Relaxed structures from a DFT study of the hcp Ru(0001) / bcc Mo(110) junction

They can include metastable forms and reference structures, such as a clean host or a free molecule. Learned potentials proposed many of the starting structures, and made any amorphous part.

The stack (Mo70Ru75), relaxed in r2SCAN under constraints:
145
Lattice="8.1493 0 0 1.434 11.8575 0 0 0 33" pbc="T T F"
Ru 2.728 1.58 6.5
Ru 5.444 1.58 6.5
Ru 8.161 1.58 6.5
Ru 1.385 3.951 6.5
Ru 4.101 3.951 6.5
Ru 6.818 3.951 6.5
Ru 2.758 6.323 6.5
Ru 5.474 6.323 6.5
Ru 8.191 6.323 6.5
Ru 1.415 8.694 6.5
Ru 4.131 8.694 6.5
Ru 6.848 8.694 6.5
Ru 2.788 11.066 6.5
Ru 5.505 11.066 6.5
Ru 8.221 11.066 6.5
Ru 2.715 0.001 8.621
Ru 5.432 0.001 8.621
Ru 8.148 0.001 8.621
Ru 1.372 2.373 8.621
Ru 4.089 2.373 8.621
Ru 6.805 2.373 8.621
Ru 2.746 4.744 8.621
Ru 5.462 4.744 8.621
Ru 8.178 4.744 8.621
Ru 1.403 7.116 8.621
Ru 4.119 7.116 8.621
Ru 6.835 7.116 8.621
Ru 2.776 9.487 8.621
Ru 5.492 9.487 8.621
Ru 8.209 9.487 8.621
Ru 2.741 1.573 10.75
Ru 5.453 1.593 10.735
Ru 8.17 1.583 10.721
Ru 1.396 3.945 10.743
Ru 4.108 3.956 10.733
Ru 6.823 3.967 10.743
Ru 2.753 6.307 10.739
Ru 8.185 6.329 10.725
Ru 1.413 8.694 10.724
Ru 4.126 8.697 10.74
Ru 6.816 8.695 10.739
Ru 2.793 11.068 10.731
Ru 5.5 11.055 10.72
Ru 8.22 11.066 10.736
Ru 5.468 6.318 10.758
Ru 0.02 0.01 12.843
Ru 2.745 9.51 12.807
Ru 8.177 9.451 12.844
Ru 6.854 11.855 12.842
Ru 1.388 2.353 12.853
Ru 4.116 2.391 12.859
Ru 6.833 2.381 12.853
Ru 2.78 4.737 12.898
Ru 5.468 4.734 12.91
Ru 8.19 4.779 12.865
Ru 1.381 7.134 12.861
Ru 4.091 7.106 12.894
Ru 6.806 7.102 12.871
Ru 5.467 9.498 12.907
Ru 4.18 11.849 12.876
Mo 5.567 1.614 14.934
Mo 8.273 10.976 14.884
Ru 8.248 1.536 15.035
Ru 2.751 1.57 15.013
Ru 1.465 3.869 14.962
Mo 6.977 3.993 15.01
Ru 2.688 6.271 15.008
Mo 5.424 6.32 15.022
Ru 8.172 6.377 15.013
Ru 6.735 8.621 15.046
Ru 1.381 8.737 15.01
Ru 4.004 8.708 14.961
Ru 2.792 11.125 14.981
Ru 5.556 11.065 15.007
Ru 4.135 3.886 15.114
Mo 1.698 0.824 17.198
Mo 8.734 5.082 17.231
Mo 4.774 8.575 17.219
Mo 7.741 9.442 17.229
Mo 6.839 0.162 17.26
Mo 4.639 1.729 17.288
Mo 2.627 3.434 17.291
Mo 5.669 4.227 17.295
Mo 3.704 5.99 17.297
Ru 6.723 6.849 17.323
Mo 1.506 7.563 17.276
Ru 7.815 2.652 17.403
Ru 2.46 10.097 17.358
Ru 5.35 11.049 17.536
Mo 0.328 0.447 19.497
Mo 3.305 1.316 19.536
Mo 6.326 2.162 19.528
Mo 1.204 2.991 19.522
Mo 4.225 3.853 19.522
Mo 7.249 4.739 19.511
Mo 2.131 5.538 19.514
Mo 5.142 6.404 19.509
Mo 8.187 7.261 19.514
Mo 3.048 8.097 19.497
Mo 6.061 8.934 19.515
Mo 9.034 9.795 19.502
Mo 6.912 11.487 19.548
Mo 3.869 10.62 19.557
Mo 7.863 2.591 21.743
Mo 6.985 0.05 21.766
Mo 1.833 0.889 21.763
Mo 4.84 1.739 21.773
Mo 2.735 3.437 21.773
Mo 5.744 4.283 21.757
Mo 8.758 5.126 21.751
Mo 3.624 5.979 21.763
Mo 6.644 6.822 21.757
Mo 1.511 7.667 21.751
Mo 4.518 8.513 21.757
Mo 7.527 9.36 21.765
Mo 2.381 10.203 21.765
Mo 5.406 11.052 21.768
Mo 0.338 0.469 24.007
Mo 3.351 1.316 24.007
Mo 6.364 2.163 24.007
Mo 1.228 3.01 24.007
Mo 4.241 3.857 24.007
Mo 7.254 4.704 24.007
Mo 2.117 5.551 24.007
Mo 5.13 6.398 24.007
Mo 8.143 7.245 24.007
Mo 3.007 8.092 24.007
Mo 6.019 8.939 24.007
Mo 9.032 9.786 24.007
Mo 3.896 10.633 24.007
Mo 6.909 11.48 24.007
Mo 6.981 0.046 26.252
Mo 1.845 0.893 26.252
Mo 4.858 1.74 26.252
Mo 7.871 2.587 26.252
Mo 2.734 3.434 26.252
Mo 5.747 4.281 26.252
Mo 8.76 5.128 26.252
Mo 3.624 5.975 26.252
Mo 6.637 6.822 26.252
Mo 1.5 7.669 26.252
Mo 4.513 8.516 26.252
Mo 7.526 9.363 26.252
Mo 2.39 10.209 26.252
Mo 5.402 11.056 26.252

The stack (Mo70Ru75), relaxed in r2SCAN under constraints:
145
Lattice="8.1493 0 0 1.434 11.8575 0 0 0 33" pbc="T T F"
Ru 2.728 1.58 6.5
Ru 5.444 1.58 6.5
Ru 8.161 1.58 6.5
Ru 1.385 3.951 6.5
Ru 4.101 3.951 6.5
Ru 6.818 3.951 6.5
Ru 2.758 6.323 6.5
Ru 5.474 6.323 6.5
Ru 8.191 6.323 6.5
Ru 1.415 8.694 6.5
Ru 4.131 8.694 6.5
Ru 6.848 8.694 6.5
Ru 2.788 11.066 6.5
Ru 5.505 11.066 6.5
Ru 8.221 11.066 6.5
Ru 2.715 0.001 8.621
Ru 5.432 0.001 8.621
Ru 8.148 0.001 8.621
Ru 1.372 2.373 8.621
Ru 4.089 2.373 8.621
Ru 6.805 2.373 8.621
Ru 2.746 4.744 8.621
Ru 5.462 4.744 8.621
Ru 8.178 4.744 8.621
Ru 1.403 7.116 8.621
Ru 4.119 7.116 8.621
Ru 6.835 7.116 8.621
Ru 2.776 9.487 8.621
Ru 5.492 9.487 8.621
Ru 8.209 9.487 8.621
Ru 2.714 1.572 10.706
Ru 5.441 1.573 10.724
Ru 8.129 1.57 10.736
Ru 6.825 3.945 10.713
Ru 1.377 3.951 10.726
Ru 4.11 3.958 10.734
Ru 2.774 6.34 10.73
Ru 8.207 6.338 10.738
Ru 1.427 8.707 10.74
Ru 2.789 11.057 10.725
Ru 5.497 11.052 10.743
Ru 5.482 6.34 10.752
Ru 4.134 8.696 10.757
Ru 6.846 8.702 10.756
Ru 8.203 11.058 10.758
Ru 1.343 2.354 12.821
Ru 4.046 2.368 12.8
Ru 2.748 4.748 12.817
Ru 8.173 4.756 12.847
Ru 2.677 0.015 12.85
Ru 5.415 -0.001 12.882
Ru 6.765 2.394 12.872
Ru 5.503 4.758 12.858
Ru 1.441 7.134 12.859
Ru 4.15 7.122 12.903
Ru 6.868 7.125 12.88
Ru 2.78 9.497 12.895
Ru 5.497 9.473 12.924
Ru 8.223 9.457 12.892
Ru 9.565 11.828 12.879
Mo 8.015 1.49 14.945
Ru 5.326 1.604 14.947
Mo 1.408 3.886 14.89
Mo 4.211 4 14.91
Ru 2.635 1.576 14.984
Ru 6.913 3.926 15.039
Ru 2.848 6.254 14.99
Ru 8.333 6.299 15.002
Ru 1.49 8.679 15.035
Ru 5.458 11.066 14.966
Ru 5.503 6.351 15.08
Ru 4.18 8.66 15.051
Ru 6.86 8.678 15.062
Mo 8.14 10.967 15.064
Ru 2.788 11.069 15.059
Mo 2.725 0.324 17.214
Mo 3.618 2.925 17.246
Mo 7.33 6.406 17.205
Mo 2.258 7.239 17.245
Mo 5.829 1.266 17.282
Mo 0.72 2.213 17.276
Mo 1.403 4.758 17.298
Mo 4.373 5.522 17.285
Ru 3.038 9.689 17.328
Mo 6.277 10.591 17.282
Mo 9.36 11.526 17.311
Ru 5.367 8.032 17.368
Ru 8.395 9.002 17.38
Ru 6.532 3.853 17.516
Mo 1.182 0.021 19.515
Mo 4.203 0.857 19.51
Mo 7.212 1.725 19.537
Mo 2.066 2.561 19.502
Mo 8.076 4.284 19.538
Mo 2.936 5.105 19.515
Mo 5.932 5.962 19.527
Mo 8.93 6.833 19.497
Mo 3.787 7.648 19.5
Mo 6.832 8.483 19.537
Mo 4.732 10.161 19.476
Mo 7.745 11.02 19.527
Mo 5.04 3.4 19.554
Mo 1.704 9.353 19.568
Mo 2.679 0.439 21.743
Mo 5.683 1.292 21.759
Mo 0.547 2.143 21.757
Mo 3.555 2.987 21.772
Mo 6.567 3.839 21.765
Mo 1.442 4.692 21.761
Mo 4.443 5.537 21.754
Mo 7.452 6.379 21.765
Mo 2.315 7.226 21.764
Mo 5.329 8.073 21.757
Mo 8.347 8.916 21.784
Mo 3.222 9.762 21.764
Mo 6.233 10.606 21.762
Mo 9.245 11.462 21.765
Mo 1.161 0.023 24.007
Mo 4.174 0.87 24.007
Mo 7.187 1.717 24.007
Mo 2.051 2.564 24.007
Mo 5.064 3.411 24.007
Mo 8.076 4.258 24.007
Mo 2.94 5.105 24.007
Mo 5.953 5.952 24.007
Mo 8.966 6.799 24.007
Mo 3.829 7.646 24.007
Mo 6.842 8.493 24.007
Mo 1.706 9.34 24.007
Mo 4.719 10.187 24.007
Mo 7.732 11.034 24.007
Mo 2.668 0.447 26.253
Mo 5.681 1.294 26.253
Mo 0.544 2.141 26.253
Mo 3.557 2.988 26.253
Mo 6.57 3.835 26.253
Mo 1.434 4.682 26.253
Mo 4.446 5.528 26.253
Mo 7.459 6.375 26.253
Mo 2.323 7.222 26.253
Mo 5.336 8.069 26.253
Mo 8.349 8.916 26.253
Mo 3.212 9.763 26.253
Mo 6.225 10.61 26.253
Mo 9.238 11.457 26.253

The stack (Mo70Ru75), relaxed in r2SCAN under constraints:
145
Lattice="8.1493 0 0 1.434 11.8575 0 0 0 33" pbc="T T F"
Ru 2.728 1.58 6.5
Ru 5.444 1.58 6.5
Ru 8.161 1.58 6.5
Ru 1.385 3.951 6.5
Ru 4.101 3.951 6.5
Ru 6.818 3.951 6.5
Ru 2.758 6.323 6.5
Ru 5.474 6.323 6.5
Ru 8.191 6.323 6.5
Ru 1.415 8.694 6.5
Ru 4.131 8.694 6.5
Ru 6.848 8.694 6.5
Ru 2.788 11.066 6.5
Ru 5.505 11.066 6.5
Ru 8.221 11.066 6.5
Ru 2.715 0.001 8.621
Ru 5.432 0.001 8.621
Ru 8.148 0.001 8.621
Ru 1.372 2.373 8.621
Ru 4.089 2.373 8.621
Ru 6.805 2.373 8.621
Ru 2.746 4.744 8.621
Ru 5.462 4.744 8.621
Ru 8.178 4.744 8.621
Ru 1.403 7.116 8.621
Ru 4.119 7.116 8.621
Ru 6.835 7.116 8.621
Ru 2.776 9.487 8.621
Ru 5.492 9.487 8.621
Ru 8.209 9.487 8.621
Ru 2.727 1.584 10.739
Ru 8.137 1.575 10.731
Ru 6.803 3.934 10.723
Ru 1.38 3.951 10.734
Ru 4.095 3.957 10.716
Ru 5.479 6.327 10.733
Ru 8.207 6.328 10.72
Ru 1.426 8.7 10.732
Ru 4.14 8.694 10.743
Ru 2.781 11.072 10.739
Ru 5.523 11.067 10.743
Ru 8.216 11.071 10.747
Ru 5.434 1.568 10.751
Ru 2.768 6.336 10.755
Ru 6.861 8.707 10.753
Ru 2.711 0.003 12.842
Ru 1.352 2.363 12.85
Ru 8.145 4.722 12.827
Ru 6.87 7.126 12.849
Ru 8.132 0.016 12.87
Ru 4.068 2.403 12.852
Ru 6.773 2.363 12.889
Ru 2.736 4.743 12.852
Ru 5.449 4.747 12.866
Ru 1.424 7.127 12.852
Ru 4.154 7.116 12.872
Ru 2.787 9.49 12.873
Ru 5.51 9.488 12.88
Ru 8.231 9.504 12.9
Ru 6.854 11.849 12.909
Mo 2.674 1.606 14.94
Ru 8.301 6.248 14.923
Ru 5.305 1.531 15.02
Ru 8.11 1.567 15.039
Ru 6.781 3.914 14.957
Mo 1.308 3.96 14.961
Ru 4.062 4.041 14.958
Ru 5.573 6.333 14.998
Ru 1.518 8.65 15.012
Ru 4.139 8.661 15.026
Mo 6.938 8.7 14.991
Ru 5.461 11.022 15.038
Ru 2.809 11.071 14.979
Mo 2.818 6.388 15.054
Ru 8.217 11.09 15.06
Mo 6.356 1.736 17.242
Mo 4.699 5.828 17.227
Mo 3.227 0.808 17.323
Mo 1.161 2.51 17.281
Ru 1.75 5.13 17.254
Mo 7.829 6.838 17.275
Mo 5.679 8.437 17.285
Mo 8.727 9.323 17.301
Mo 3.683 10.193 17.275
Mo 6.734 11.021 17.277
Mo 1.61 11.814 17.258
Ru 4.179 3.257 17.377
Ru 7.091 4.305 17.444
Ru 2.813 7.708 17.377
Mo 1.67 0.432 19.531
Mo 4.704 1.263 19.526
Mo 7.713 2.14 19.505
Mo 2.549 2.992 19.493
Mo 5.559 3.818 19.529
Mo 8.581 4.666 19.548
Mo 3.409 5.504 19.479
Mo 6.403 6.355 19.5
Mo 1.266 7.187 19.502
Mo 4.309 8.032 19.533
Mo 7.307 8.905 19.523
Mo 2.178 9.742 19.516
Mo 5.203 10.571 19.528
Mo 8.231 11.46 19.519
Mo 2.801 7.621 21.743
Mo 0.145 0.004 21.752
Mo 3.159 0.855 21.751
Mo 6.176 1.708 21.759
Mo 1.033 2.545 21.764
Mo 4.037 3.392 21.752
Mo 7.059 4.244 21.769
Mo 1.923 5.088 21.754
Mo 4.931 5.928 21.76
Mo 7.933 6.78 21.761
Mo 5.819 8.472 21.771
Mo 8.833 9.316 21.753
Mo 3.701 10.165 21.758
Mo 6.717 11.017 21.764
Mo 1.648 0.428 24.003
Mo 4.661 1.275 24.003
Mo 7.674 2.122 24.003
Mo 2.538 2.969 24.003
Mo 5.551 3.816 24.003
Mo 8.564 4.662 24.003
Mo 3.427 5.509 24.003
Mo 6.44 6.356 24.003
Mo 1.304 7.203 24.003
Mo 4.317 8.05 24.003
Mo 7.329 8.897 24.003
Mo 2.193 9.744 24.003
Mo 5.206 10.591 24.003
Mo 8.219 11.438 24.003
Mo 0.142 0.004 26.249
Mo 3.155 0.851 26.249
Mo 6.168 1.698 26.249
Mo 1.031 2.545 26.249
Mo 4.044 3.392 26.249
Mo 7.057 4.239 26.249
Mo 1.921 5.086 26.249
Mo 4.934 5.933 26.249
Mo 7.947 6.78 26.249
Mo 2.81 7.627 26.249
Mo 5.823 8.474 26.249
Mo 8.836 9.321 26.249
Mo 3.7 10.168 26.249
Mo 6.712 11.015 26.249

One of the parted halves (Mo70), relaxed in r2SCAN with the first 28 atoms held:
70
Lattice="8.1493 0 0 1.434 11.8575 0 0 0 33" pbc="T T F"
Mo 1.648 0.428 24.003
Mo 4.661 1.275 24.003
Mo 7.674 2.122 24.003
Mo 2.538 2.969 24.003
Mo 5.551 3.816 24.003
Mo 8.564 4.662 24.003
Mo 3.427 5.509 24.003
Mo 6.44 6.356 24.003
Mo 1.304 7.203 24.003
Mo 4.317 8.05 24.003
Mo 7.329 8.897 24.003
Mo 2.193 9.744 24.003
Mo 5.206 10.591 24.003
Mo 8.219 11.438 24.003
Mo 0.142 0.004 26.249
Mo 3.155 0.851 26.249
Mo 6.168 1.698 26.249
Mo 1.031 2.545 26.249
Mo 4.044 3.392 26.249
Mo 7.057 4.239 26.249
Mo 1.921 5.086 26.249
Mo 4.934 5.933 26.249
Mo 7.947 6.78 26.249
Mo 2.81 7.627 26.249
Mo 5.823 8.474 26.249
Mo 8.836 9.321 26.249
Mo 3.7 10.168 26.249
Mo 6.712 11.015 26.249
Mo 0.141 0.004 17.361
Mo 3.155 0.851 17.361
Mo 6.167 1.699 17.361
Mo 1.032 2.545 17.361
Mo 4.044 3.392 17.361
Mo 7.057 4.239 17.361
Mo 1.92 5.086 17.362
Mo 4.934 5.932 17.361
Mo 7.946 6.78 17.361
Mo 2.81 7.627 17.361
Mo 5.822 8.474 17.361
Mo 8.836 9.32 17.361
Mo 3.699 10.168 17.361
Mo 6.712 11.014 17.361
Mo 1.648 0.428 19.503
Mo 4.661 1.275 19.503
Mo 7.674 2.122 19.503
Mo 2.538 2.968 19.503
Mo 5.551 3.815 19.503
Mo 8.563 4.662 19.503
Mo 3.427 5.509 19.503
Mo 6.44 6.356 19.502
Mo 1.304 7.204 19.503
Mo 4.316 8.05 19.503
Mo 7.329 8.897 19.503
Mo 2.193 9.744 19.503
Mo 5.206 10.591 19.503
Mo 8.219 11.438 19.503
Mo 0.142 0.004 21.758
Mo 3.154 0.851 21.758
Mo 6.167 1.698 21.758
Mo 1.031 2.545 21.758
Mo 4.044 3.392 21.758
Mo 7.057 4.239 21.758
Mo 1.92 5.086 21.758
Mo 4.933 5.933 21.758
Mo 7.946 6.78 21.758
Mo 2.81 7.627 21.758
Mo 5.823 8.474 21.758
Mo 8.836 9.321 21.758
Mo 3.699 10.168 21.758
Mo 6.712 11.015 21.758
